Relaxed structures from a DFT study of interstitial He at the I2 stacking fault on (0001) in Zr (P63/mmc)

They can include metastable forms and reference structures, such as a clean host or a free molecule. Learned potentials proposed many of the starting structures, and made any amorphous part.

A guest at one site (HeZr120), relaxed in r2SCAN:
121
Lattice="9.7341 -5.62 0 0 11.24 0 -1.6224 -0.9367 25.819" pbc="T T T"
Zr 6.49 -3.749 2.542
Zr 1.615 -0.943 2.546
Zr 4.874 -0.943 2.546
Zr -0.008 1.867 2.546
Zr 3.244 1.871 2.515
Zr 6.497 1.866 2.546
Zr 1.622 4.689 2.546
Zr 4.866 4.69 2.546
Zr 0 7.491 2.542
Zr 8.114 -0.94 2.558
Zr 8.108 4.679 2.559
Zr 3.244 7.494 2.558
Zr 4.871 -2.821 5.122
Zr 8.101 -2.812 5.122
Zr 0.006 0.001 5.137
Zr 3.243 -0.03 5.1
Zr 6.482 0.001 5.137
Zr 1.598 2.821 5.1
Zr 4.89 2.821 5.101
Zr 8.121 2.807 5.123
Zr -0.006 5.626 5.122
Zr 3.243 5.61 5.137
Zr 6.494 5.627 5.123
Zr 1.617 8.419 5.122
Zr 3.24 1.869 7.51
Zr 6.485 -3.751 7.701
Zr 1.632 -0.946 7.707
Zr 4.849 -0.947 7.707
Zr 8.099 -0.937 7.718
Zr -0.001 1.884 7.707
Zr 6.482 1.883 7.707
Zr 1.607 4.67 7.707
Zr 4.873 4.669 7.707
Zr 8.115 4.683 7.718
Zr -0.005 7.489 7.701
Zr 3.24 7.48 7.718
He 3.242 1.87 9.69
Zr 4.858 -2.848 10.311
Zr 8.079 -2.797 10.311
Zr 0.006 0.002 10.318
Zr 6.474 0 10.317
Zr 8.133 2.823 10.31
Zr -0.036 5.628 10.311
Zr 3.239 5.604 10.317
Zr 6.514 5.629 10.31
Zr 1.619 8.392 10.311
Zr 3.239 -0.202 10.375
Zr 1.447 2.903 10.375
Zr 5.033 2.904 10.377
Zr 8.136 -4.663 12.898
Zr 3.252 -1.904 12.924
Zr 6.471 -1.866 12.897
Zr 1.631 0.939 12.91
Zr 4.872 0.94 12.91
Zr 8.101 0.957 12.897
Zr 3.252 3.746 12.91
Zr -0.022 3.765 12.924
Zr 6.525 3.765 12.924
Zr 1.622 6.534 12.897
Zr 4.881 6.534 12.897
Zr 0.031 9.374 12.898
Zr 6.496 -3.745 15.482
Zr 1.629 -0.936 15.497
Zr 4.873 -0.936 15.497
Zr 8.108 -0.929 15.497
Zr 0.005 1.876 15.497
Zr 3.251 1.875 15.488
Zr 6.497 1.876 15.497
Zr 1.628 4.685 15.497
Zr 4.875 4.686 15.497
Zr 8.129 4.691 15.497
Zr 0.007 7.495 15.482
Zr 3.251 7.483 15.497
Zr 8.113 -4.683 18.074
Zr 3.247 -1.874 18.078
Zr 6.492 -1.875 18.074
Zr 1.627 0.937 18.075
Zr 4.87 0.936 18.075
Zr 8.116 0.937 18.073
Zr 0.002 3.746 18.078
Zr 3.248 3.746 18.075
Zr 6.493 3.746 18.078
Zr 1.624 6.557 18.074
Zr 4.871 6.557 18.073
Zr 0.003 9.365 18.074
Zr 6.491 -3.747 20.641
Zr 1.624 -0.939 20.643
Zr 4.868 -0.937 20.646
Zr 8.113 -0.937 20.643
Zr 0.001 1.873 20.643
Zr 3.248 1.873 20.642
Zr 6.492 1.872 20.645
Zr 1.624 4.682 20.646
Zr 4.869 4.683 20.645
Zr 8.114 4.682 20.645
Zr 0.002 7.492 20.641
Zr 3.247 7.492 20.643
Zr 8.111 -4.686 23.22
Zr 3.245 -1.876 23.221
Zr 6.49 -1.875 23.219
Zr 1.623 0.935 23.216
Zr 4.868 0.934 23.22
Zr 8.112 0.935 23.217
Zr 0 3.745 23.221
Zr 3.245 3.745 23.22
Zr 6.49 3.745 23.222
Zr 1.623 6.555 23.219
Zr 4.868 6.555 23.217
Zr -0.001 9.365 23.22
Zr 6.489 -3.745 25.791
Zr 1.624 -0.94 25.79
Zr 4.87 -0.939 25.796
Zr 8.11 -0.938 25.792
Zr 0 1.873 25.79
Zr 3.248 1.873 25.791
Zr 6.492 1.874 25.792
Zr 1.623 4.684 25.796
Zr 4.871 4.682 25.792
Zr 8.112 4.681 25.796
Zr 0.003 7.49 25.791
Zr 3.245 7.49 25.792

A guest at one site (HeZr120), relaxed in r2SCAN:
121
Lattice="9.7341 -5.62 0 0 11.24 0 -1.6224 -0.9367 25.819" pbc="T T T"
Zr 6.498 -3.742 2.558
Zr 1.63 -0.933 2.559
Zr 4.873 -0.932 2.557
Zr 8.119 -0.934 2.554
Zr 0.008 1.877 2.559
Zr 3.25 1.876 2.556
Zr 6.496 1.877 2.557
Zr 1.63 4.685 2.557
Zr 4.874 4.687 2.557
Zr 8.12 4.688 2.553
Zr 0.008 7.497 2.558
Zr 3.251 7.498 2.554
Zr 4.873 -2.814 5.121
Zr 8.115 -2.804 5.13
Zr 0.004 0.002 5.13
Zr 3.25 0.004 5.131
Zr 6.503 0.004 5.121
Zr 1.629 2.812 5.131
Zr 4.875 2.814 5.129
Zr 8.116 2.807 5.12
Zr 0 5.627 5.121
Zr 3.255 5.629 5.121
Zr 6.49 5.624 5.12
Zr 1.629 8.429 5.13
Zr 6.502 -3.761 7.716
Zr 4.904 -0.957 7.694
Zr 1.623 -0.937 7.713
Zr 8.132 -0.938 7.717
Zr 0.001 1.874 7.713
Zr 3.25 1.876 7.715
Zr 6.48 1.86 7.716
Zr 1.623 4.725 7.694
Zr 4.851 4.681 7.716
Zr 8.08 4.665 7.693
Zr -0.006 7.51 7.716
Zr 3.254 7.51 7.717
Zr -0.166 -0.096 10.232
Zr 3.412 -0.098 10.232
Zr 1.621 3.003 10.232
Zr 4.905 -2.824 10.304
Zr 8.117 -2.813 10.3
Zr 6.518 -0.025 10.303
Zr 4.862 2.806 10.302
Zr 8.077 2.797 10.304
Zr 6.461 5.595 10.304
Zr 0.007 5.659 10.304
Zr 3.238 5.657 10.303
Zr 1.623 8.435 10.3
He 1.626 0.938 10.952
Zr 8.127 -4.676 12.893
Zr 3.261 -1.866 12.893
Zr 6.499 -1.863 12.917
Zr 4.88 0.942 12.894
Zr 8.125 0.944 12.911
Zr 0.015 3.756 12.893
Zr 3.256 3.754 12.894
Zr 6.509 3.758 12.918
Zr 1.636 6.559 12.917
Zr 4.881 6.563 12.911
Zr 0.014 9.375 12.893
Zr 1.639 0.946 13.147
Zr 6.5 -3.755 15.492
Zr 1.637 -0.979 15.521
Zr 4.862 -0.917 15.484
Zr 8.137 -0.917 15.492
Zr -0.029 1.907 15.521
Zr 3.303 1.906 15.522
Zr 6.509 1.866 15.493
Zr 1.637 4.668 15.484
Zr 4.871 4.702 15.493
Zr 8.147 4.703 15.485
Zr -0.001 7.505 15.492
Zr 3.275 7.505 15.492
Zr 8.115 -4.681 18.09
Zr 3.263 -1.873 18.089
Zr 6.504 -1.87 18.064
Zr 1.634 0.943 18.099
Zr 4.886 0.939 18.089
Zr 8.122 0.942 18.092
Zr 0.01 3.762 18.089
Zr 3.257 3.761 18.089
Zr 6.498 3.751 18.064
Zr 1.633 6.567 18.064
Zr 4.878 6.562 18.092
Zr 0.004 9.368 18.09
Zr 4.885 -0.935 20.649
Zr 1.633 4.697 20.649
Zr 6.497 -3.732 20.652
Zr 1.633 -0.924 20.654
Zr 8.113 -0.934 20.652
Zr 0.017 1.876 20.654
Zr 3.249 1.875 20.655
Zr 6.502 1.887 20.652
Zr 4.886 4.686 20.652
Zr 8.116 4.685 20.65
Zr 0.017 7.492 20.652
Zr 3.248 7.493 20.652
Zr 8.12 -4.679 23.225
Zr 3.255 -1.869 23.224
Zr 6.498 -1.869 23.229
Zr 1.63 0.941 23.235
Zr 4.876 0.94 23.225
Zr 8.12 0.941 23.227
Zr 0.009 3.752 23.224
Zr 3.253 3.752 23.225
Zr 6.497 3.751 23.229
Zr 1.631 6.561 23.229
Zr 4.875 6.561 23.227
Zr 0.008 9.371 23.225
Zr 3.256 -3.74 25.801
Zr 6.499 -3.744 25.801
Zr -1.61 -0.93 25.801
Zr 1.632 -0.935 25.803
Zr 4.874 -0.931 25.8
Zr 0.006 1.88 25.803
Zr 3.258 1.88 25.803
Zr 6.499 1.876 25.8
Zr -1.61 4.689 25.801
Zr 1.631 4.686 25.8
Zr 4.875 4.69 25.8
Zr 0.007 7.499 25.801

A guest at one site (HeZr120), relaxed in r2SCAN:
121
Lattice="9.7341 -5.62 0 0 11.24 0 -1.6224 -0.9367 25.819" pbc="T T T"
Zr 4.881 -0.957 2.547
Zr 1.639 -0.947 2.504
Zr 8.122 -0.913 2.547
Zr -0.002 1.895 2.504
Zr 6.462 1.872 2.547
Zr 1.61 4.708 2.547
Zr 4.851 4.662 2.547
Zr 8.091 4.673 2.503
Zr 3.27 7.492 2.547
Zr 6.482 -3.742 2.56
Zr 3.25 1.878 2.56
Zr -0.001 7.486 2.56
Zr -0.004 -0.001 4.91
Zr 8.119 -2.804 5.103
Zr 3.242 -0.014 5.102
Zr 6.486 -0.001 5.103
Zr 1.608 2.817 5.102
Zr 8.097 2.815 5.103
Zr 3.241 5.619 5.103
Zr 6.485 5.606 5.103
Zr 1.63 8.435 5.103
Zr 4.876 -2.818 5.168
Zr 4.851 2.802 5.168
Zr -0.003 5.634 5.168
He -0.006 -0.002 6.937
Zr 6.556 -3.789 7.747
Zr 4.88 -0.894 7.725
Zr 8.061 -0.945 7.724
Zr 3.169 1.831 7.746
Zr 6.514 1.835 7.725
Zr 1.664 4.675 7.725
Zr 4.845 4.726 7.725
Zr 3.211 7.456 7.724
Zr -0.005 7.574 7.747
Zr 1.787 -1.035 7.798
Zr -0.004 2.067 7.798
Zr 7.938 4.585 7.798
Zr -0.006 -0.002 10.25
Zr 4.856 -2.809 10.258
Zr 6.484 -0.002 10.347
Zr 4.866 2.811 10.256
Zr -0.006 5.612 10.258
Zr 3.239 5.618 10.347
Zr 8.101 -2.796 10.361
Zr 3.256 -0.005 10.361
Zr 1.623 2.825 10.361
Zr 8.094 2.795 10.362
Zr 6.466 5.614 10.362
Zr 1.628 8.415 10.361
Zr 8.129 -4.685 12.904
Zr 3.265 -1.874 12.915
Zr 6.479 -1.873 12.913
Zr 1.62 0.936 12.904
Zr 8.132 0.928 12.913
Zr 4.88 0.959 12.912
Zr 3.27 3.749 12.912
Zr 6.483 3.744 12.915
Zr 0.008 3.767 12.915
Zr 1.617 6.549 12.913
Zr 4.869 6.58 12.913
Zr 0.006 9.385 12.904
Zr 6.5 -3.743 15.488
Zr 1.631 -0.932 15.491
Zr 4.874 -0.928 15.493
Zr 8.116 -0.933 15.494
Zr 0.007 1.88 15.491
Zr 3.249 1.877 15.487
Zr 6.5 1.877 15.494
Zr 1.633 4.687 15.493
Zr 4.875 4.693 15.494
Zr 8.117 4.688 15.491
Zr 0.007 7.502 15.488
Zr 3.249 7.497 15.494
Zr 8.116 -4.681 18.071
Zr 3.247 -1.871 18.074
Zr 6.493 -1.87 18.072
Zr 1.626 0.94 18.072
Zr 4.869 0.942 18.073
Zr 8.116 0.938 18.074
Zr 0.002 3.75 18.074
Zr 3.249 3.748 18.073
Zr 6.494 3.751 18.072
Zr 1.626 6.56 18.072
Zr 4.87 6.562 18.074
Zr 0.003 9.371 18.071
Zr 6.492 -3.745 20.64
Zr 1.625 -0.934 20.641
Zr 4.869 -0.934 20.637
Zr 8.113 -0.935 20.643
Zr 0.002 1.876 20.641
Zr 3.246 1.875 20.642
Zr 6.492 1.875 20.641
Zr 1.624 4.686 20.637
Zr 4.868 4.686 20.641
Zr 8.113 4.685 20.639
Zr 0.002 7.496 20.64
Zr 3.246 7.495 20.643
Zr 8.112 -4.677 23.211
Zr 3.246 -1.87 23.214
Zr 6.488 -1.872 23.213
Zr 1.621 0.937 23.217
Zr 4.868 0.936 23.213
Zr 8.112 0.94 23.217
Zr 0.002 3.748 23.214
Zr 3.243 3.749 23.213
Zr 6.486 3.746 23.21
Zr 1.622 6.556 23.213
Zr 4.869 6.557 23.217
Zr 0.004 9.366 23.211
Zr 3.242 -3.743 25.79
Zr 6.479 -3.739 25.787
Zr 1.633 -0.929 25.788
Zr 4.867 -0.935 25.78
Zr 8.112 -0.939 25.79
Zr 0.011 1.881 25.788
Zr 3.248 1.877 25.79
Zr 6.489 1.863 25.787
Zr 1.622 4.685 25.78
Zr 4.857 4.691 25.787
Zr 8.112 4.685 25.756
Zr 0.001 7.483 25.787

A guest at one site (HeZr120), relaxed in r2SCAN:
121
Lattice="9.7341 -5.62 0 0 11.24 0 -1.6224 -0.9367 25.819" pbc="T T T"
Zr 8.091 -2.798 0.003
Zr 3.261 -0.009 0.035
Zr 1.623 2.827 0.035
Zr 4.889 2.821 0.003
Zr 9.719 5.611 0.035
Zr 1.623 8.405 0.003
Zr 6.484 -3.754 2.574
Zr 1.621 -0.938 2.575
Zr 4.877 -0.945 2.579
Zr 8.113 -0.933 2.574
Zr -0.001 1.871 2.575
Zr 3.243 1.871 2.576
Zr 6.491 1.866 2.574
Zr 1.621 4.695 2.579
Zr 4.862 4.687 2.574
Zr 8.099 4.675 2.579
Zr -0.008 7.491 2.574
Zr 3.25 7.491 2.574
Zr 4.864 -2.813 5.145
Zr 8.108 -2.812 5.139
Zr -0.002 -0.002 5.149
Zr 3.242 -0.003 5.148
Zr 6.487 -0.002 5.145
Zr 1.619 2.808 5.148
Zr 4.865 2.808 5.14
Zr 8.109 2.807 5.145
Zr -0.003 5.618 5.145
Zr 3.242 5.617 5.145
Zr 6.487 5.618 5.145
Zr 1.62 8.427 5.139
Zr 6.484 -3.751 7.726
Zr 1.616 -0.942 7.728
Zr 4.861 -0.941 7.729
Zr 8.105 -0.942 7.727
Zr -0.007 1.869 7.728
Zr 3.238 1.868 7.726
Zr 6.483 1.869 7.727
Zr 1.617 4.679 7.729
Zr 4.861 4.679 7.727
Zr 8.105 4.679 7.729
Zr -0.005 7.489 7.726
Zr 3.238 7.489 7.727
Zr 4.862 -2.815 10.309
Zr 8.105 -2.814 10.31
Zr -0.006 -0.004 10.31
Zr 3.239 -0.004 10.31
Zr 6.483 -0.004 10.311
Zr 1.616 2.805 10.31
Zr 4.86 2.805 10.308
Zr 8.106 2.805 10.31
Zr -0.006 5.617 10.309
Zr 3.239 5.615 10.311
Zr 6.483 5.616 10.31
Zr 1.616 8.425 10.31
Zr 8.117 -4.68 12.895
Zr 3.253 -1.871 12.893
Zr 6.496 -1.872 12.896
Zr 1.63 0.94 12.895
Zr 4.873 0.941 12.896
Zr 8.12 0.94 12.896
Zr 3.252 3.748 12.896
Zr 6.495 3.749 12.892
Zr 0.007 3.751 12.893
Zr 1.628 6.56 12.896
Zr 4.875 6.561 12.896
Zr 0.006 9.368 12.895
Zr 6.494 -3.742 15.483
Zr 1.629 -0.934 15.473
Zr 4.874 -0.933 15.476
Zr 8.118 -0.934 15.476
Zr 0.007 1.876 15.473
Zr 3.254 1.878 15.483
Zr 6.497 1.876 15.476
Zr 1.63 4.686 15.476
Zr 4.874 4.687 15.476
Zr 8.119 4.686 15.473
Zr 0.007 7.494 15.483
Zr 3.251 7.496 15.476
Zr 8.114 -4.682 18.06
Zr 3.26 -1.879 18.057
Zr 6.496 -1.867 18.064
Zr 1.626 0.938 18.06
Zr 4.873 0.932 18.063
Zr 8.108 0.937 18.063
Zr 6.48 3.74 18.057
Zr 0.003 3.761 18.057
Zr 3.245 3.753 18.063
Zr 1.632 6.558 18.064
Zr 4.867 6.552 18.063
Zr 0.003 9.367 18.06
Zr 6.471 -3.734 20.629
Zr 1.641 -0.946 20.592
Zr 4.866 -0.933 20.641
Zr 8.113 -0.941 20.641
Zr 0.002 1.892 20.592
Zr 3.268 1.886 20.629
Zr 6.496 1.875 20.641
Zr 1.626 4.679 20.641
Zr 4.872 4.687 20.641
Zr 8.098 4.674 20.592
Zr 0.002 7.469 20.629
Zr 3.243 7.495 20.641
Zr 7.975 -4.605 23.227
Zr 3.236 -1.869 23.225
Zr 6.464 -1.867 23.226
He 0 -0.001 23.219
Zr 8.118 0.91 23.226
Zr 1.76 1.015 23.227
Zr 4.887 0.954 23.226
Zr 0 3.735 23.225
Zr 3.271 3.754 23.226
Zr 6.499 3.751 23.225
Zr 1.616 6.53 23.226
Zr 4.848 6.574 23.226
Zr 0.001 9.208 23.227
Zr 4.864 -0.933 25.808
Zr 8.111 -0.942 25.808
Zr 6.496 1.875 25.808
Zr 1.625 4.678 25.808
Zr 4.872 4.687 25.808
Zr 3.24 7.494 25.808

A guest at one site (HeZr120), relaxed in r2SCAN:
121
Lattice="9.7341 -5.62 0 0 11.24 0 -1.6224 -0.9367 25.819" pbc="T T T"
Zr 0.03 0.017 0
Zr 6.459 0.017 0
Zr 3.244 5.586 0
Zr 3.245 -0.151 0.077
Zr 1.491 2.886 0.077
Zr 4.998 2.886 0.076
Zr 8.115 -0.941 2.541
Zr 3.243 1.873 2.531
Zr 8.105 4.679 2.541
Zr 3.243 7.498 2.541
Zr 6.487 -3.748 2.581
Zr 1.602 -0.958 2.599
Zr 4.884 -0.959 2.6
Zr -0.029 1.866 2.599
Zr 6.514 1.867 2.599
Zr 1.611 4.709 2.6
Zr 4.874 4.708 2.599
Zr -0.002 7.492 2.581
Zr 4.853 -2.825 5.147
Zr 8.103 -2.796 5.146
Zr -0.017 -0.01 5.15
Zr 3.242 0.009 5.147
Zr 6.5 -0.01 5.149
Zr 1.629 2.803 5.147
Zr 4.855 2.803 5.147
Zr 8.114 2.824 5.146
Zr -0.02 5.615 5.147
Zr 3.241 5.634 5.149
Zr 6.503 5.615 5.146
Zr 1.631 8.416 5.146
Zr 6.484 -3.751 7.723
Zr 1.616 -0.94 7.726
Zr 4.859 -0.939 7.727
Zr 8.105 -0.941 7.731
Zr -0.006 1.87 7.726
Zr 3.237 1.869 7.726
Zr 6.482 1.869 7.726
Zr 1.616 4.678 7.727
Zr 4.86 4.679 7.726
Zr 8.104 4.679 7.73
Zr -0.006 7.49 7.723
Zr 3.238 7.49 7.731
Zr 4.861 -2.813 10.307
Zr 8.106 -2.815 10.307
Zr -0.007 -0.004 10.308
Zr 3.239 -0.003 10.308
Zr 6.481 -0.003 10.308
Zr 1.616 2.806 10.308
Zr 4.86 2.806 10.307
Zr 8.105 2.804 10.306
Zr -0.005 5.616 10.307
Zr 3.238 5.614 10.308
Zr 6.481 5.617 10.306
Zr 1.615 8.427 10.307
Zr 8.119 -4.679 12.893
Zr 3.252 -1.868 12.893
Zr 6.497 -1.87 12.891
Zr 1.629 0.94 12.889
Zr 4.874 0.94 12.894
Zr 8.119 0.941 12.89
Zr 0.008 3.751 12.893
Zr 3.251 3.751 12.894
Zr 6.497 3.751 12.891
Zr 1.629 6.561 12.891
Zr 4.874 6.561 12.89
Zr 0.007 9.371 12.893
Zr 6.494 -3.739 15.472
Zr 1.629 -0.933 15.469
Zr 4.877 -0.934 15.475
Zr 8.114 -0.933 15.472
Zr 0.007 1.877 15.469
Zr 3.251 1.877 15.469
Zr 6.498 1.881 15.472
Zr 1.629 4.691 15.475
Zr 4.878 4.687 15.472
Zr 8.115 4.685 15.475
Zr 0.009 7.494 15.472
Zr 3.249 7.494 15.472
Zr 1.626 0.939 18.031
Zr 8.115 0.938 18.048
Zr 4.87 6.559 18.048
Zr 8.104 -4.688 18.053
Zr 3.258 -1.879 18.053
Zr 6.497 -1.874 18.066
Zr 4.881 0.933 18.054
Zr 6.489 3.746 18.067
Zr 0.002 3.761 18.053
Zr 3.248 3.761 18.054
Zr 1.626 6.564 18.066
Zr -0.008 9.362 18.053
Zr 6.477 -3.74 20.629
Zr 1.624 -0.972 20.587
Zr 4.862 -0.932 20.64
Zr 8.101 -0.928 20.63
Zr -0.03 1.893 20.587
Zr 3.278 1.893 20.589
Zr 6.505 1.881 20.629
Zr 1.624 4.677 20.64
Zr 4.881 4.693 20.629
Zr 8.12 4.688 20.641
Zr 0 7.479 20.629
Zr 3.247 7.479 20.63
Zr 1.62 0.936 22.975
Zr 8.114 -4.666 23.205
Zr 3.229 -1.879 23.205
Zr 6.474 -1.865 23.228
Zr 8.111 0.937 23.203
Zr 4.864 0.952 23.205
Zr -0.013 3.736 23.205
Zr 3.257 3.736 23.205
Zr 6.502 3.754 23.228
Zr 1.622 6.539 23.228
Zr 4.866 6.556 23.203
Zr 0.016 9.36 23.205
He 1.621 0.936 25
Zr 6.471 -3.756 25.798
Zr 8.11 -0.916 25.798
Zr 6.508 1.865 25.798
Zr 4.869 4.704 25.798
Zr -0.017 7.482 25.798
Zr 3.262 7.481 25.798
